Relaxed structures from a DFT study of CH3NH2 adsorbed on Mo(111)

They can include metastable forms and reference structures, such as a clean host or a free molecule. Learned potentials proposed many of the starting structures, and made any amorphous part.

A slab (CH5Mo84N), relaxed in rev-vdW-DF2 with the first 42 atoms held:
91
Lattice="11.7814 0 0 -5.8907 10.203 0 0 0 27.5" pbc="T T F"
Mo 9.257 0.486 6
Mo 1.683 1.943 6
Mo 5.891 3.401 6
Mo -1.683 4.859 6
Mo 2.525 6.316 6
Mo 6.732 7.774 6
Mo -0.841 9.231 6
Mo 6.732 0.972 6.909
Mo -0.841 2.429 6.909
Mo 3.366 3.887 6.909
Mo 7.574 5.344 6.909
Mo 0 6.802 6.909
Mo 4.208 8.26 6.909
Mo -3.366 9.717 6.909
Mo 0 0 7.818
Mo 4.208 1.458 7.818
Mo 8.415 2.915 7.818
Mo 0.842 4.373 7.818
Mo 5.049 5.83 7.818
Mo -2.525 7.288 7.818
Mo 1.683 8.745 7.818
Mo 9.257 0.486 8.727
Mo 1.683 1.943 8.727
Mo 5.891 3.401 8.727
Mo -1.683 4.859 8.727
Mo 2.525 6.316 8.727
Mo 6.732 7.774 8.727
Mo -0.841 9.231 8.727
Mo 6.732 0.972 9.636
Mo -0.841 2.429 9.636
Mo 3.366 3.887 9.636
Mo 7.574 5.344 9.636
Mo 0 6.802 9.636
Mo 4.208 8.26 9.636
Mo -3.366 9.717 9.636
Mo 0 0 10.545
Mo 4.208 1.458 10.545
Mo 8.415 2.915 10.545
Mo 0.842 4.373 10.545
Mo 5.049 5.83 10.545
Mo -2.525 7.288 10.545
Mo 1.683 8.745 10.545
Mo 9.261 0.491 11.462
Mo 1.684 1.944 11.466
Mo 5.89 3.401 11.467
Mo -1.682 4.86 11.466
Mo 2.528 6.311 11.463
Mo 6.732 7.774 11.466
Mo -0.848 9.234 11.461
Mo 6.73 0.967 12.394
Mo -0.844 2.425 12.403
Mo 3.363 3.882 12.405
Mo 7.572 5.339 12.403
Mo 0.001 6.801 12.398
Mo 4.201 8.255 12.399
Mo -3.369 9.714 12.402
Mo 1.676 8.748 13.232
Mo 4.206 1.458 13.29
Mo 8.405 2.911 13.288
Mo 0.834 4.375 13.289
Mo 5.044 5.832 13.287
Mo -2.526 7.288 13.287
Mo 5.884 10.2 13.288
Mo 9.235 0.472 14.292
Mo 1.676 1.943 14.303
Mo 5.877 3.405 14.308
Mo -1.694 4.855 14.302
Mo 2.512 6.327 14.294
Mo 6.728 7.773 14.302
Mo -0.831 9.233 14.293
Mo 6.731 0.948 15.029
Mo -0.856 2.417 15.02
Mo 3.354 3.895 15.029
Mo 7.57 5.34 15.023
Mo 0.004 6.815 15.027
Mo 4.185 8.261 15.024
Mo -3.365 9.714 15.021
Mo 4.197 1.456 15.739
Mo 8.403 2.909 15.738
Mo 0.823 4.367 15.734
Mo 5.046 5.835 15.734
Mo -2.528 7.283 15.734
Mo 5.88 10.193 15.735
Mo 1.654 8.763 15.806
H 2.292 7.121 17.853
N 2 8.102 17.965
H 2.821 8.611 18.31
H 0.034 7.608 18.535
C 0.865 8.217 18.913
H 0.533 9.263 18.952
H 1.138 7.881 19.925

A slab (CH5Mo84N), relaxed in rev-vdW-DF2 with the first 42 atoms held:
91
Lattice="11.7814 0 0 -5.8907 10.203 0 0 0 27.5" pbc="T T F"
Mo 9.257 0.486 6
Mo 1.683 1.943 6
Mo 5.891 3.401 6
Mo -1.683 4.859 6
Mo 2.525 6.316 6
Mo 6.732 7.774 6
Mo -0.841 9.231 6
Mo 6.732 0.972 6.909
Mo -0.841 2.429 6.909
Mo 3.366 3.887 6.909
Mo 7.574 5.344 6.909
Mo 0 6.802 6.909
Mo 4.208 8.26 6.909
Mo -3.366 9.717 6.909
Mo 0 0 7.818
Mo 4.208 1.458 7.818
Mo 8.415 2.915 7.818
Mo 0.842 4.373 7.818
Mo 5.049 5.83 7.818
Mo -2.525 7.288 7.818
Mo 1.683 8.745 7.818
Mo 9.257 0.486 8.727
Mo 1.683 1.943 8.727
Mo 5.891 3.401 8.727
Mo -1.683 4.859 8.727
Mo 2.525 6.316 8.727
Mo 6.732 7.774 8.727
Mo -0.841 9.231 8.727
Mo 6.732 0.972 9.636
Mo -0.841 2.429 9.636
Mo 3.366 3.887 9.636
Mo 7.574 5.344 9.636
Mo 0 6.802 9.636
Mo 4.208 8.26 9.636
Mo -3.366 9.717 9.636
Mo 0 0 10.545
Mo 4.208 1.458 10.545
Mo 8.415 2.915 10.545
Mo 0.842 4.373 10.545
Mo 5.049 5.83 10.545
Mo -2.525 7.288 10.545
Mo 1.683 8.745 10.545
Mo 9.257 0.487 11.466
Mo 1.683 1.944 11.467
Mo 5.892 3.402 11.466
Mo -1.68 4.854 11.463
Mo 2.525 6.316 11.466
Mo 6.725 7.776 11.461
Mo -0.837 9.236 11.462
Mo 6.73 0.968 12.403
Mo -0.844 2.425 12.405
Mo 3.365 3.882 12.403
Mo 7.575 5.343 12.398
Mo -0.006 6.798 12.399
Mo 4.204 8.257 12.402
Mo -3.368 9.712 12.394
Mo -2.533 7.29 13.23
Mo 11.78 0.001 13.29
Mo 4.198 1.453 13.288
Mo 8.408 2.918 13.289
Mo 0.836 4.375 13.287
Mo 5.048 5.83 13.287
Mo 1.676 8.743 13.288
Mo 9.249 0.486 14.303
Mo 1.67 1.947 14.309
Mo 5.881 3.398 14.303
Mo -1.696 4.87 14.294
Mo 2.52 6.315 14.301
Mo 6.741 7.775 14.293
Mo -0.862 9.218 14.292
Mo 6.718 0.959 15.02
Mo -0.854 2.437 15.028
Mo 3.363 3.883 15.023
Mo 7.578 5.359 15.027
Mo -0.023 6.804 15.024
Mo 4.209 8.257 15.021
Mo -3.367 9.693 15.028
Mo 4.196 1.451 15.738
Mo 8.398 2.911 15.735
Mo 0.838 4.378 15.734
Mo 5.046 5.826 15.735
Mo 1.672 8.734 15.735
Mo 5.881 10.201 15.738
Mo -2.558 7.305 15.806
H -1.899 5.725 17.906
N -2.19 6.709 17.981
H -1.364 7.231 18.296
H 7.626 6.253 18.584
C -3.315 6.865 18.935
H -3.636 7.915 18.943
H -3.036 6.559 19.954

A slab (CH5Mo84N), relaxed in rev-vdW-DF2 with the first 42 atoms held:
91
Lattice="11.7814 0 0 -5.8907 10.203 0 0 0 27.5" pbc="T T F"
Mo 9.257 0.486 6
Mo 1.683 1.943 6
Mo 5.891 3.401 6
Mo -1.683 4.859 6
Mo 2.525 6.316 6
Mo 6.732 7.774 6
Mo -0.841 9.231 6
Mo 6.732 0.972 6.909
Mo -0.841 2.429 6.909
Mo 3.366 3.887 6.909
Mo 7.574 5.344 6.909
Mo 0 6.802 6.909
Mo 4.208 8.26 6.909
Mo -3.366 9.717 6.909
Mo 0 0 7.818
Mo 4.208 1.458 7.818
Mo 8.415 2.915 7.818
Mo 0.842 4.373 7.818
Mo 5.049 5.83 7.818
Mo -2.525 7.288 7.818
Mo 1.683 8.745 7.818
Mo 9.257 0.486 8.727
Mo 1.683 1.943 8.727
Mo 5.891 3.401 8.727
Mo -1.683 4.859 8.727
Mo 2.525 6.316 8.727
Mo 6.732 7.774 8.727
Mo -0.841 9.231 8.727
Mo 6.732 0.972 9.636
Mo -0.841 2.429 9.636
Mo 3.366 3.887 9.636
Mo 7.574 5.344 9.636
Mo 0 6.802 9.636
Mo 4.208 8.26 9.636
Mo -3.366 9.717 9.636
Mo 0 0 10.545
Mo 4.208 1.458 10.545
Mo 8.415 2.915 10.545
Mo 0.842 4.373 10.545
Mo 5.049 5.83 10.545
Mo -2.525 7.288 10.545
Mo 1.683 8.745 10.545
Mo 9.26 0.481 11.463
Mo 1.683 1.945 11.467
Mo 5.886 3.402 11.462
Mo -1.677 4.864 11.461
Mo 2.525 6.317 11.466
Mo 6.732 7.775 11.467
Mo -0.841 9.233 11.466
Mo 6.734 0.97 12.4
Mo -0.844 2.425 12.394
Mo 3.365 3.883 12.404
Mo 7.574 5.336 12.397
Mo 0 6.798 12.403
Mo 4.206 8.255 12.403
Mo -3.368 9.711 12.403
Mo 8.415 2.915 13.23
Mo 11.776 0.004 13.288
Mo 4.207 1.456 13.288
Mo 0.838 4.369 13.289
Mo 5.049 5.828 13.289
Mo -2.532 7.283 13.286
Mo 1.678 8.748 13.288
Mo 9.247 0.502 14.297
Mo 1.684 1.943 14.308
Mo 5.898 3.396 14.292
Mo -1.694 4.841 14.291
Mo 2.52 6.313 14.303
Mo 6.724 7.773 14.305
Mo -0.851 9.226 14.301
Mo 6.737 0.98 15.026
Mo -0.867 2.432 15.029
Mo 3.373 3.882 15.029
Mo 7.579 5.321 15.025
Mo -0.011 6.794 15.02
Mo 4.196 8.267 15.021
Mo -3.373 9.711 15.023
Mo 11.774 -0.001 15.737
Mo 4.204 1.444 15.735
Mo 0.835 4.368 15.738
Mo 5.044 5.832 15.735
Mo -2.539 7.277 15.735
Mo 1.668 8.745 15.735
Mo 8.437 2.921 15.806
H 6.734 3.111 17.903
N 7.728 2.859 17.975
H 7.758 1.879 18.278
H 8.342 4.777 18.594
H 9.503 3.476 18.943
C 8.437 3.738 18.936
H 8.031 3.648 19.955

A slab (CH5Mo84N), relaxed in rev-vdW-DF2 with the first 42 atoms held:
91
Lattice="11.7814 0 0 -5.8907 10.203 0 0 0 27.5" pbc="T T F"
Mo 9.257 0.486 6
Mo 1.683 1.943 6
Mo 5.891 3.401 6
Mo -1.683 4.859 6
Mo 2.525 6.316 6
Mo 6.732 7.774 6
Mo -0.841 9.231 6
Mo 6.732 0.972 6.909
Mo -0.841 2.429 6.909
Mo 3.366 3.887 6.909
Mo 7.574 5.344 6.909
Mo 0 6.802 6.909
Mo 4.208 8.26 6.909
Mo -3.366 9.717 6.909
Mo 0 0 7.818
Mo 4.208 1.458 7.818
Mo 8.415 2.915 7.818
Mo 0.842 4.373 7.818
Mo 5.049 5.83 7.818
Mo -2.525 7.288 7.818
Mo 1.683 8.745 7.818
Mo 9.257 0.486 8.727
Mo 1.683 1.943 8.727
Mo 5.891 3.401 8.727
Mo -1.683 4.859 8.727
Mo 2.525 6.316 8.727
Mo 6.732 7.774 8.727
Mo -0.841 9.231 8.727
Mo 6.732 0.972 9.636
Mo -0.841 2.429 9.636
Mo 3.366 3.887 9.636
Mo 7.574 5.344 9.636
Mo 0 6.802 9.636
Mo 4.208 8.26 9.636
Mo -3.366 9.717 9.636
Mo 0 0 10.545
Mo 4.208 1.458 10.545
Mo 8.415 2.915 10.545
Mo 0.842 4.373 10.545
Mo 5.049 5.83 10.545
Mo -2.525 7.288 10.545
Mo 1.683 8.745 10.545
Mo 9.261 0.491 11.462
Mo 1.684 1.944 11.466
Mo 5.89 3.401 11.467
Mo -1.682 4.86 11.466
Mo 2.528 6.311 11.463
Mo 6.732 7.774 11.466
Mo -0.848 9.234 11.461
Mo 6.73 0.967 12.394
Mo -0.844 2.425 12.403
Mo 3.363 3.882 12.405
Mo 7.572 5.339 12.403
Mo 0.001 6.801 12.398
Mo 4.202 8.255 12.399
Mo -3.369 9.714 12.402
Mo 1.675 8.748 13.231
Mo 4.206 1.458 13.29
Mo 8.405 2.911 13.288
Mo 0.834 4.375 13.289
Mo 5.044 5.832 13.287
Mo -2.526 7.288 13.287
Mo 5.884 10.2 13.288
Mo 9.236 0.472 14.292
Mo 1.676 1.944 14.303
Mo 5.877 3.405 14.308
Mo -1.694 4.855 14.302
Mo 2.512 6.327 14.294
Mo 6.728 7.773 14.301
Mo -0.832 9.233 14.293
Mo 6.731 0.948 15.028
Mo -0.855 2.417 15.02
Mo 3.354 3.895 15.029
Mo 7.571 5.341 15.023
Mo 0.004 6.816 15.027
Mo 4.186 8.261 15.023
Mo -3.365 9.715 15.021
Mo 4.197 1.456 15.739
Mo 8.403 2.909 15.738
Mo 0.824 4.368 15.735
Mo 5.046 5.835 15.734
Mo -2.527 7.284 15.735
Mo 5.88 10.192 15.735
Mo 1.651 8.763 15.806
H 2.316 7.144 17.863
N 2.021 8.124 17.966
H 2.843 8.641 18.298
H 0.06 7.633 18.556
C 0.893 8.246 18.923
H 0.561 9.291 18.956
H 1.175 7.919 19.935

A slab (CH5Mo84N), relaxed in rev-vdW-DF2 with the first 42 atoms held:
91
Lattice="11.7814 0 0 -5.8907 10.203 0 0 0 27.5" pbc="T T F"
Mo 9.257 0.486 6
Mo 1.683 1.943 6
Mo 5.891 3.401 6
Mo -1.683 4.859 6
Mo 2.525 6.316 6
Mo 6.732 7.774 6
Mo -0.841 9.231 6
Mo 6.732 0.972 6.909
Mo -0.841 2.429 6.909
Mo 3.366 3.887 6.909
Mo 7.574 5.344 6.909
Mo 0 6.802 6.909
Mo 4.208 8.26 6.909
Mo -3.366 9.717 6.909
Mo 0 0 7.818
Mo 4.208 1.458 7.818
Mo 8.415 2.915 7.818
Mo 0.842 4.373 7.818
Mo 5.049 5.83 7.818
Mo -2.525 7.288 7.818
Mo 1.683 8.745 7.818
Mo 9.257 0.486 8.727
Mo 1.683 1.943 8.727
Mo 5.891 3.401 8.727
Mo -1.683 4.859 8.727
Mo 2.525 6.316 8.727
Mo 6.732 7.774 8.727
Mo -0.841 9.231 8.727
Mo 6.732 0.972 9.636
Mo -0.841 2.429 9.636
Mo 3.366 3.887 9.636
Mo 7.574 5.344 9.636
Mo 0 6.802 9.636
Mo 4.208 8.26 9.636
Mo -3.366 9.717 9.636
Mo 0 0 10.545
Mo 4.208 1.458 10.545
Mo 8.415 2.915 10.545
Mo 0.842 4.373 10.545
Mo 5.049 5.83 10.545
Mo -2.525 7.288 10.545
Mo 1.683 8.745 10.545
Mo 9.25 0.488 11.461
Mo 1.687 1.948 11.462
Mo 5.891 3.402 11.466
Mo -1.683 4.859 11.467
Mo 2.526 6.317 11.466
Mo 6.735 7.769 11.463
Mo -0.841 9.231 11.466
Mo 6.729 0.969 12.402
Mo -0.843 2.424 12.394
Mo 3.364 3.883 12.403
Mo 7.571 5.34 12.405
Mo -0.001 6.797 12.403
Mo 4.209 8.258 12.398
Mo -3.372 9.713 12.399
Mo 11.774 0.002 13.232
Mo 4.201 1.455 13.288
Mo 8.414 2.916 13.29
Mo 0.831 4.368 13.288
Mo 5.042 5.833 13.289
Mo -2.53 7.29 13.287
Mo 1.682 8.746 13.287
Mo 9.267 0.487 14.293
Mo 1.662 1.93 14.292
Mo 5.884 3.401 14.303
Mo -1.696 4.863 14.308
Mo 2.514 6.313 14.302
Mo 6.719 7.785 14.294
Mo -0.846 9.231 14.301
Mo 6.734 0.969 15.021
Mo -0.842 2.406 15.028
Mo 3.352 3.874 15.02
Mo 7.562 5.352 15.029
Mo -0.003 6.798 15.023
Mo 4.212 8.273 15.027
Mo -3.388 9.719 15.024
Mo 4.197 1.447 15.735
Mo 8.405 2.913 15.739
Mo 0.829 4.367 15.738
Mo 5.031 5.825 15.734
Mo -2.528 7.292 15.734
Mo 1.68 8.741 15.734
Mo 11.751 0.018 15.807
H 6.506 8.573 17.846
N 6.217 9.554 17.962
H -4.738 10.059 18.304
H 4.252 9.069 18.539
C 5.088 9.673 18.915
H 10.653 0.517 18.96
H 5.363 9.331 19.925
